Relaxed structures: Sn(100) on SrO(110) (rock salt structure)

The metal film is strained to fit the substrate, and the learned potential PET-MAD placed it. DFT then relaxed the substrate's upper half and the film's two nearest planes, with the rest of the film rigid.

The strained film alone (48 Sn atoms), relaxed in r2SCAN+rVV10:
48
Lattice="3.6347 5.1403 0 -14.5389 10.2806 0 0 0 29.6471" pbc="T T F"
Sn -2.978 3.496 15.197
Sn -1.181 6.088 15.215
Sn -9.794 9.278 15.206
Sn -7.979 11.839 15.223
Sn -0.341 2.102 15.447
Sn 1.468 4.669 15.434
Sn -5.175 5.501 15.434
Sn -7.586 7.263 15.447
Sn -3.386 8.077 15.399
Sn -5.762 9.835 15.426
Sn -12.425 10.697 15.419
Sn -10.611 13.282 15.461
Sn -3.407 2.895 18.12
Sn -1.591 5.463 18.119
Sn -9.374 9.875 18.116
Sn -7.555 12.449 18.116
Sn 0.464 3.259 18.153
Sn 2.283 5.828 18.166
Sn -8.422 6.106 18.165
Sn -4.348 6.682 18.163
Sn -6.608 8.678 18.153
Sn -2.532 9.251 18.167
Sn -13.255 9.505 18.151
Sn -11.437 12.075 18.162
Sn -0.104 2.427 21.103
Sn -2.982 3.498 21.103
Sn 1.713 4.997 21.103
Sn -4.95 5.854 21.103
Sn -1.164 6.068 21.103
Sn -7.828 6.924 21.103
Sn -3.133 8.424 21.103
Sn -9.797 9.28 21.103
Sn -6.01 9.495 21.103
Sn -12.674 10.351 21.103
Sn -7.979 11.851 21.103
Sn -10.857 12.921 21.103
Sn -3.436 2.855 24.036
Sn 0.35 3.069 24.036
Sn -1.619 5.425 24.036
Sn 2.168 5.639 24.036
Sn -8.282 6.282 24.036
Sn -4.496 6.496 24.036
Sn -6.465 8.852 24.036
Sn -2.679 9.066 24.036
Sn -13.129 9.709 24.036
Sn -9.342 9.923 24.036
Sn -11.311 12.279 24.036
Sn -7.525 12.493 24.036

The substrate's slab alone (30 O and 30 Sr atoms), relaxed in r2SCAN+rVV10:
60
Lattice="3.6347 5.1403 0 -14.5389 10.2806 0 0 0 29.6471" pbc="T T F"
Sr -3.636 5.14 5.5
Sr -0.001 5.14 5.5
Sr 3.634 5.14 5.5
Sr -10.905 10.28 5.5
Sr -7.271 10.28 5.5
Sr -3.636 10.28 5.5
O -0.001 2.57 5.587
O -7.27 7.71 5.587
O -3.635 7.71 5.587
O 0 7.71 5.587
O -10.905 12.85 5.587
O -7.27 12.85 5.587
O -5.453 5.14 7.137
O -1.818 5.14 7.137
O 1.816 5.14 7.137
O -12.723 10.28 7.137
O -9.088 10.28 7.137
O -5.453 10.28 7.137
Sr -1.818 2.57 7.178
Sr 1.817 2.57 7.178
Sr -9.088 7.71 7.178
Sr -5.453 7.71 7.178
Sr -1.818 7.71 7.178
Sr -9.088 12.85 7.178
Sr 0 0 9.046
O -3.635 2.57 9.046
O 0 2.57 9.046
Sr -7.27 5.14 9.046
Sr -3.635 5.14 9.046
Sr 0 5.14 9.046
O -10.904 7.71 9.046
O -7.269 7.71 9.046
O -3.635 7.71 9.046
Sr -10.904 10.281 9.046
Sr -7.269 10.281 9.046
O -10.904 12.851 9.046
Sr -1.818 2.571 10.914
Sr 1.817 2.571 10.914
Sr -9.087 7.712 10.914
Sr -5.453 7.712 10.914
Sr -1.818 7.712 10.914
Sr -9.087 12.852 10.914
O -5.453 5.141 10.954
O -1.818 5.142 10.954
O 1.817 5.141 10.954
O -12.722 10.282 10.954
O -9.088 10.282 10.954
O -5.453 10.282 10.954
O -3.635 2.572 12.504
O -0.001 2.572 12.504
O -10.905 7.713 12.504
O -7.27 7.713 12.504
O -3.635 7.713 12.504
O -10.905 12.853 12.504
Sr -0.001 0.003 12.591
Sr -7.27 5.143 12.591
Sr -3.636 5.143 12.591
Sr -0.001 5.143 12.591
Sr -10.905 10.283 12.591
Sr -7.27 10.283 12.591

The strained film alone (48 Sn atoms), relaxed in r2SCAN+rVV10:
48
Lattice="3.6347 5.1403 0 -14.5389 10.2806 0 0 0 29.6471" pbc="T T F"
Sn -0.612 2.271 14.912
Sn -3.081 3.917 14.916
Sn 1.205 4.841 14.912
Sn -5.458 5.698 14.912
Sn -1.264 6.487 14.916
Sn -7.928 7.344 14.916
Sn -3.641 8.268 14.912
Sn -10.305 9.125 14.912
Sn -6.11 9.914 14.916
Sn -12.774 10.771 14.916
Sn -8.487 11.695 14.912
Sn -10.957 13.341 14.916
Sn -3.853 2.829 17.676
Sn 0.152 3.35 17.672
Sn -2.036 5.4 17.676
Sn 1.969 5.92 17.672
Sn -8.699 6.256 17.676
Sn -4.695 6.777 17.672
Sn -6.882 8.826 17.676
Sn -2.877 9.347 17.672
Sn -13.546 9.683 17.676
Sn -9.541 10.204 17.672
Sn -11.728 12.253 17.676
Sn -7.724 12.774 17.672
Sn -0.412 2.555 20.648
Sn -3.289 3.626 20.648
Sn 1.405 5.125 20.648
Sn -5.258 5.982 20.648
Sn -1.472 6.196 20.648
Sn -8.136 7.053 20.648
Sn -3.441 8.552 20.648
Sn -10.105 9.409 20.648
Sn -6.318 9.623 20.648
Sn -12.982 10.48 20.648
Sn -8.287 11.979 20.648
Sn -11.165 13.05 20.648
Sn -3.744 2.984 23.581
Sn 0.042 3.198 23.581
Sn -1.926 5.554 23.581
Sn 1.86 5.768 23.581
Sn -8.59 6.41 23.581
Sn -4.804 6.625 23.581
Sn -6.773 8.981 23.581
Sn -2.987 9.195 23.581
Sn -13.436 9.837 23.581
Sn -9.65 10.051 23.581
Sn -11.619 12.408 23.581
Sn -7.833 12.622 23.581
